Relaxed point defects in BeSi2CN2 (Cmc21)

Each is one defect in a periodic cell, named by the atoms that it adds and removes. Nearby atoms may have rearranged, and its site needn't be the most stable one. Unless it was free, the lattice is the bulk crystal's, which may come from another functional.

V in place of one Be atom (Be39C40N80Si80V, charge +1, atomic moments summing to 1.8 μB), loosely relaxed in r2SCAN:
240
Lattice="-7.3677 -7.6062 9.607 -7.3677 7.6062 9.607 -7.3677 -7.6062 -9.607" pbc="T T T"
Si -8.87 -6.834 -7.109
N -10.314 -9.266 -5.431
N -8.85 -6.786 -5.347
Be -10.322 -7.617 -4.773
Si -8.843 -5.125 -4.757
Si -5.892 -5.125 -4.757
C -11.786 -10.089 -3.029
N -11.785 -5.104 -3.011
N -8.84 -5.093 -2.999
N -5.895 -5.093 -2.999
C -10.314 -2.488 -3.027
C -7.368 -2.485 -3.026
C -4.421 -2.488 -3.027
N -10.314 -7.582 -2.948
N -7.368 -7.582 -2.946
Be -10.311 -5.935 -2.402
Be -7.368 -5.932 -2.399
Si -11.78 -3.43 -2.446
Si -8.839 -3.413 -2.436
Si -5.896 -3.414 -2.436
Si -11.787 -8.363 -2.35
Si -8.841 -8.368 -2.348
C -13.252 -10.953 -0.594
N -11.781 -8.411 -0.567
N -8.838 -8.425 -0.566
N -13.26 -5.951 -0.629
N -10.305 -5.957 -0.627
N -7.368 -5.951 -0.626
C -11.764 -3.418 -0.6
C -8.836 -3.39 -0.592
C -5.899 -3.39 -0.592
N -13.114 -0.898 -0.616
N -1.621 -0.898 -0.616
N -10.291 -0.819 -0.569
N -7.368 -0.815 -0.567
N -4.444 -0.819 -0.569
Si -13.223 -12.696 -0.057
Si -11.778 -5.178 -0.062
Si -8.837 -5.16 -0.06
Si -5.898 -5.16 -0.06
Si -14.735 -10.061 0.038
Si -11.776 -10.061 0.037
Be -13.26 -7.6 0.021
Be -10.306 -7.602 0.02
Be -7.368 -7.602 0.02
Si -13.229 -2.543 0.036
Si -10.304 -2.481 0.034
Si -7.368 -2.474 0.036
Si -4.431 -2.481 0.034
Be -11.723 0.009 0.028
Be -8.83 0.007 0.02
Be -5.905 0.007 0.02
Be -3.012 0.009 0.028
C -13.261 -12.726 1.78
N -14.735 -10.117 1.799
N -11.786 -10.114 1.799
C -14.735 -5.127 1.775
C -11.786 -5.128 1.777
C -8.841 -5.123 1.779
C -5.894 -5.123 1.779
N -13.259 -2.521 1.794
N -10.315 -2.512 1.796
N -7.368 -2.51 1.797
N -4.42 -2.512 1.796
N -13.261 -7.637 1.855
N -10.311 -7.635 1.856
N -11.786 -0.024 1.857
N -8.839 -0.028 1.854
N -5.897 -0.028 1.854
N -2.95 -0.024 1.858
N -14.735 -0.031 1.971
Si -14.735 -11.792 2.372
Si -11.782 -11.79 2.37
Be -16.211 -9.284 2.404
Be -13.26 -9.284 2.404
Be -10.312 -9.284 2.401
Si -16.21 -4.206 2.37
Si -13.26 -4.206 2.37
Si -10.315 -4.194 2.363
Si -7.368 -4.191 2.362
Si -4.42 -4.193 2.363
Be -14.736 -1.713 2.433
Be -11.784 -1.682 2.403
Be -8.84 -1.679 2.401
Be -5.896 -1.679 2.401
Be -2.952 -1.682 2.404
Si -14.735 -6.854 2.454
Si -11.787 -6.854 2.453
Si -8.84 -6.849 2.453
Si -13.233 0.772 2.498
Si -10.305 0.759 2.457
Si -7.368 0.758 2.454
Si -4.43 0.759 2.456
C -17.683 -11.827 4.214
C -14.735 -11.827 4.216
C -11.788 -11.827 4.214
N -16.209 -9.267 4.177
N -13.262 -9.267 4.177
N -10.314 -9.267 4.174
N -17.683 -6.795 4.234
N -14.735 -6.796 4.235
N -11.787 -6.795 4.234
N -8.837 -6.793 4.239
C -16.209 -4.225 4.213
C -13.262 -4.226 4.213
C -10.317 -4.221 4.208
C -7.368 -4.22 4.208
C -4.418 -4.221 4.208
N -14.735 -1.67 4.189
N -11.79 -1.66 4.176
N -8.842 -1.66 4.176
N -5.894 -1.66 4.176
N -10.313 0.813 4.235
N -7.368 0.813 4.235
N -4.422 0.813 4.235
N -13.253 0.82 4.26
Si -17.683 -10.056 4.739
Si -14.735 -10.055 4.743
Si -11.788 -10.056 4.739
Si -16.213 -2.457 4.748
Si -13.258 -2.457 4.747
Si -10.315 -2.451 4.739
Si -7.368 -2.451 4.738
Si -4.42 -2.451 4.739
Be -16.209 -7.612 4.821
Be -13.262 -7.613 4.821
Be -10.319 -7.611 4.811
Si -17.683 -5.136 4.837
Si -14.735 -5.138 4.838
Si -11.788 -5.136 4.837
Si -8.844 -5.129 4.829
Si -5.892 -5.129 4.83
Be -14.735 -0.01 4.836
Be -11.781 -0.01 4.834
Be -8.84 -0.009 4.823
Be -5.896 -0.009 4.823
Si -10.314 2.47 4.834
Si -7.368 2.47 4.832
Si -4.422 2.47 4.834
N -19.141 -7.579 6.642
N -10.33 -7.579 6.642
N -17.685 -5.098 6.6
N -14.735 -5.099 6.601
N -11.786 -5.098 6.6
N -8.844 -5.088 6.592
N -5.891 -5.088 6.592
C -16.21 -2.489 6.584
C -13.261 -2.489 6.584
C -10.317 -2.483 6.578
C -7.368 -2.482 6.58
N -10.318 2.502 6.596
N -7.368 2.505 6.596
C -8.845 5.1 6.565
C -5.891 5.1 6.565
N -16.205 -7.579 6.655
N -13.265 -7.579 6.655
N -7.368 -7.589 6.733
N -11.789 0.024 6.659
N -8.842 0.026 6.657
N -5.894 0.026 6.657
Si -8.884 -8.396 7.209
Be -19.155 -5.925 7.196
Be -16.208 -5.928 7.203
Be -13.262 -5.928 7.203
Be -10.316 -5.925 7.196
Be -7.368 -5.878 7.168
Si -17.684 -3.417 7.168
Si -14.735 -3.419 7.169
Si -11.787 -3.417 7.168
Si -8.844 -3.405 7.163
Si -5.892 -3.405 7.163
Be -11.793 1.671 7.205
Be -8.843 1.673 7.202
Be -5.893 1.673 7.202
Si -10.323 4.176 7.161
Si -7.368 4.181 7.159
Si -17.669 -8.368 7.254
Si -14.735 -8.365 7.257
Si -11.802 -8.368 7.254
Si -13.262 -0.762 7.259
Si -10.316 -0.757 7.257
Si -7.368 -0.755 7.257
N -7.368 -5.777 8.921
N -19.157 -5.943 8.98
N -16.207 -5.946 8.979
N -13.264 -5.946 8.979
N -10.313 -5.943 8.98
C -17.683 -3.384 9.015
C -14.735 -3.386 9.014
C -11.788 -3.384 9.015
C -8.851 -3.347 9.013
N -13.265 -0.818 9.041
N -10.322 -0.804 9.04
N -7.368 -0.805 9.04
N -11.798 1.649 8.98
N -8.843 1.655 8.978
C -10.339 4.188 9.007
C -7.368 4.216 9.008
Si -17.673 -5.151 9.544
Si -14.735 -5.153 9.545
Si -11.797 -5.151 9.544
Si -8.88 -5.09 9.55
Si -10.325 2.428 9.546
Si -7.368 2.437 9.542
V -7.368 -7.604 9.58
Si -16.207 -2.476 9.642
Si -13.264 -2.476 9.642
Si -10.327 -2.455 9.644
Be -11.797 0.004 9.627
Be -8.844 0.006 9.628
Si -8.875 5.063 9.643
C -17.684 -5.121 11.384
C -14.735 -5.123 11.384
C -11.786 -5.121 11.384
C -8.842 -5.12 11.387
N -16.208 -2.51 11.405
N -13.263 -2.51 11.405
N -10.318 -2.508 11.406
C -10.316 2.478 11.384
N -8.843 5.085 11.401
N -14.735 -0.028 11.464
N -11.792 -0.029 11.463
N -8.842 -0.031 11.462
Si -16.208 -4.192 11.965
Si -13.263 -4.192 11.965
Si -10.321 -4.184 11.977
Be -14.735 -1.677 12.006
Be -11.791 -1.677 12.008
Si -13.263 0.757 12.06
Si -10.316 0.752 12.06
C -16.208 -4.227 13.81
C -13.262 -4.227 13.81
N -14.735 -1.66 13.788
N -11.789 -1.661 13.781
N -13.266 0.813 13.846
Si -16.211 -2.46 14.333
Si -13.26 -2.46 14.333
Be -14.735 -0.006 14.421
Be -11.784 -0.005 14.417
Si -13.219 -0.789 16.816

V in place of one Be atom (Be39C40N80Si80V, charge +2, atomic moments summing to 0.9 μB), loosely relaxed in r2SCAN:
240
Lattice="-7.3677 -7.6062 9.607 -7.3677 7.6062 9.607 -7.3677 -7.6062 -9.607" pbc="T T T"
N -7.368 -7.595 -7.709
Si -8.895 -6.815 -7.113
N -10.313 -9.265 -5.439
N -8.846 -6.785 -5.36
Be -10.325 -7.619 -4.775
Si -8.843 -5.12 -4.759
Si -5.892 -5.12 -4.759
C -11.785 -10.09 -3.033
N -10.313 -7.583 -2.956
N -7.368 -7.582 -2.957
N -11.787 -5.104 -3.014
N -8.841 -5.095 -3.004
N -5.894 -5.095 -3.004
C -10.313 -2.486 -3.03
C -7.368 -2.484 -3.03
C -4.422 -2.486 -3.03
Si -11.778 -3.43 -2.453
Si -11.787 -8.363 -2.356
Si -8.84 -8.366 -2.354
Be -10.311 -5.935 -2.407
Be -7.368 -5.932 -2.403
Si -8.838 -3.415 -2.439
Si -5.898 -3.415 -2.439
C -13.255 -10.961 -0.601
N -11.783 -8.413 -0.574
N -8.839 -8.423 -0.574
N -13.258 -5.954 -0.635
N -10.307 -5.955 -0.633
N -7.368 -5.95 -0.631
C -11.769 -3.41 -0.605
C -8.838 -3.387 -0.595
C -5.897 -3.387 -0.595
N -13.209 -0.893 -0.62
N -1.526 -0.893 -0.62
N -10.316 -0.816 -0.573
N -7.368 -0.816 -0.574
N -4.419 -0.816 -0.573
Si -11.778 -5.179 -0.068
Si -8.838 -5.159 -0.067
Si -5.897 -5.159 -0.067
Si -13.196 -12.69 -0.046
Si -14.735 -10.06 0.033
Si -11.774 -10.061 0.032
Be -13.259 -7.603 0.015
Be -10.307 -7.602 0.014
Be -7.368 -7.602 0.013
Si -13.24 -2.569 0.04
Si -10.305 -2.481 0.032
Si -7.368 -2.474 0.032
Si -4.43 -2.481 0.032
Be -11.701 0.033 0.043
Be -8.83 0.007 0.015
Be -5.906 0.007 0.015
Be -3.034 0.033 0.043
C -13.256 -12.715 1.782
N -14.735 -10.113 1.792
N -11.785 -10.111 1.792
N -13.261 -7.635 1.848
N -10.312 -7.634 1.85
C -14.735 -5.128 1.771
C -11.786 -5.125 1.77
C -8.841 -5.121 1.773
C -5.894 -5.121 1.773
N -13.267 -2.519 1.791
N -10.32 -2.512 1.792
N -7.368 -2.511 1.794
N -4.416 -2.512 1.792
N -11.783 -0.022 1.845
N -8.839 -0.029 1.847
N -5.896 -0.029 1.847
N -2.953 -0.022 1.845
Si -14.735 -11.781 2.372
Si -11.773 -11.781 2.37
Be -16.212 -9.279 2.398
Be -13.259 -9.279 2.398
Be -10.31 -9.281 2.394
Si -14.735 -6.856 2.45
Si -11.787 -6.853 2.447
Si -8.84 -6.849 2.443
Si -16.211 -4.212 2.37
Si -13.26 -4.212 2.37
Si -10.314 -4.194 2.36
Si -7.368 -4.191 2.36
Si -4.422 -4.195 2.36
Be -14.736 -1.739 2.421
Be -11.779 -1.683 2.401
Be -8.839 -1.681 2.397
Be -5.897 -1.681 2.397
Be -2.956 -1.683 2.401
Si -7.368 0.756 2.448
Si -13.208 0.791 2.494
Si -10.296 0.762 2.455
Si -4.439 0.762 2.455
C -17.684 -11.824 4.211
C -14.735 -11.826 4.212
C -11.786 -11.824 4.211
N -16.209 -9.265 4.171
N -13.262 -9.265 4.171
N -10.314 -9.266 4.17
N -17.683 -6.792 4.228
N -14.735 -6.793 4.23
N -11.788 -6.792 4.228
N -8.839 -6.792 4.232
C -16.208 -4.223 4.21
C -13.263 -4.223 4.21
C -10.318 -4.221 4.207
C -7.368 -4.22 4.207
C -4.417 -4.221 4.207
N -14.735 -1.659 4.163
N -11.79 -1.659 4.168
N -8.842 -1.662 4.171
N -5.893 -1.662 4.171
N -13.257 0.821 4.247
N -10.315 0.812 4.23
N -7.368 0.809 4.228
N -4.42 0.812 4.23
Si -17.681 -10.053 4.736
Si -14.735 -10.051 4.739
Si -11.79 -10.053 4.736
Si -16.213 -2.454 4.74
Si -13.258 -2.454 4.74
Si -10.315 -2.451 4.734
Si -4.421 -2.451 4.734
Si -7.368 -2.449 4.733
Be -16.208 -7.611 4.815
Be -13.263 -7.611 4.815
Be -10.321 -7.609 4.796
Si -17.682 -5.135 4.833
Si -14.735 -5.137 4.837
Si -11.788 -5.135 4.834
Si -8.844 -5.129 4.823
Si -5.891 -5.129 4.823
Be -14.735 -0.009 4.833
Be -11.779 -0.013 4.832
Be -8.839 -0.012 4.818
Be -5.897 -0.012 4.818
Si -10.314 2.47 4.832
Si -7.368 2.465 4.826
Si -4.421 2.47 4.832
N -19.146 -7.577 6.643
N -10.325 -7.577 6.643
N -17.686 -5.097 6.597
N -14.735 -5.098 6.597
N -11.785 -5.097 6.597
N -8.837 -5.095 6.596
N -5.898 -5.095 6.596
C -16.207 -2.486 6.575
C -13.264 -2.486 6.575
C -10.318 -2.484 6.574
C -7.368 -2.484 6.575
N -10.316 2.502 6.593
N -7.368 2.501 6.59
C -8.844 5.1 6.561
C -5.891 5.1 6.561
N -16.207 -7.579 6.652
N -13.264 -7.579 6.652
N -7.368 -7.578 6.698
N -11.79 0.024 6.651
N -8.842 0.023 6.65
N -5.893 0.023 6.65
Be -7.368 -5.889 7.127
Si -7.368 4.172 7.149
Si -17.67 -8.367 7.246
Si -11.801 -8.367 7.246
Si -8.873 -8.39 7.17
Be -19.151 -5.922 7.191
Be -16.207 -5.927 7.197
Be -13.263 -5.927 7.197
Be -10.319 -5.922 7.191
Si -17.681 -3.414 7.161
Si -14.735 -3.417 7.163
Si -11.79 -3.414 7.161
Si -8.844 -3.404 7.155
Si -5.892 -3.404 7.155
Si -7.368 -0.755 7.249
Be -11.792 1.671 7.2
Be -8.843 1.668 7.195
Be -5.892 1.668 7.195
Si -10.326 4.176 7.154
Si -14.735 -8.364 7.251
Si -13.263 -0.76 7.253
Si -10.316 -0.757 7.251
N -19.151 -5.947 8.981
N -16.207 -5.949 8.974
N -13.264 -5.949 8.974
N -10.319 -5.947 8.981
N -7.368 -5.831 8.981
C -17.681 -3.382 9.009
C -14.735 -3.388 9.009
C -11.789 -3.382 9.009
C -8.848 -3.355 9.006
N -13.264 -0.817 9.033
N -10.32 -0.807 9.033
N -7.368 -0.808 9.032
N -11.796 1.651 8.974
N -8.845 1.652 8.972
C -10.334 4.196 9.002
C -7.368 4.198 9.001
Si -14.735 -5.155 9.538
Si -17.663 -5.146 9.541
Si -11.807 -5.146 9.541
Si -10.324 2.427 9.539
Si -7.368 2.421 9.539
V -7.368 -7.595 9.588
Si -8.907 -5.084 9.561
Si -16.204 -2.472 9.635
Si -13.267 -2.472 9.635
Si -10.329 -2.454 9.639
Be -11.796 0.004 9.621
Be -8.844 0.004 9.622
Si -8.863 5.038 9.647
C -17.681 -5.12 11.38
C -14.735 -5.125 11.376
C -11.79 -5.12 11.38
C -8.847 -5.109 11.389
N -16.207 -2.511 11.398
N -13.263 -2.511 11.398
N -10.318 -2.505 11.399
C -10.317 2.481 11.377
N -8.836 5.087 11.398
N -14.735 -0.028 11.458
N -11.79 -0.027 11.457
N -8.842 -0.029 11.455
Si -16.204 -4.191 11.964
Si -13.267 -4.191 11.964
Si -10.33 -4.175 11.977
Be -14.735 -1.677 11.997
Be -11.793 -1.674 12.001
Si -13.263 0.757 12.05
Si -10.316 0.754 12.054
C -16.208 -4.229 13.809
C -13.262 -4.229 13.809
N -14.735 -1.66 13.781
N -11.789 -1.66 13.777
N -13.264 0.814 13.839
Si -16.211 -2.462 14.323
Si -13.259 -2.462 14.323
Be -14.735 -0.003 14.387
Be -11.782 -0.003 14.403
Si -13.23 -0.784 16.777
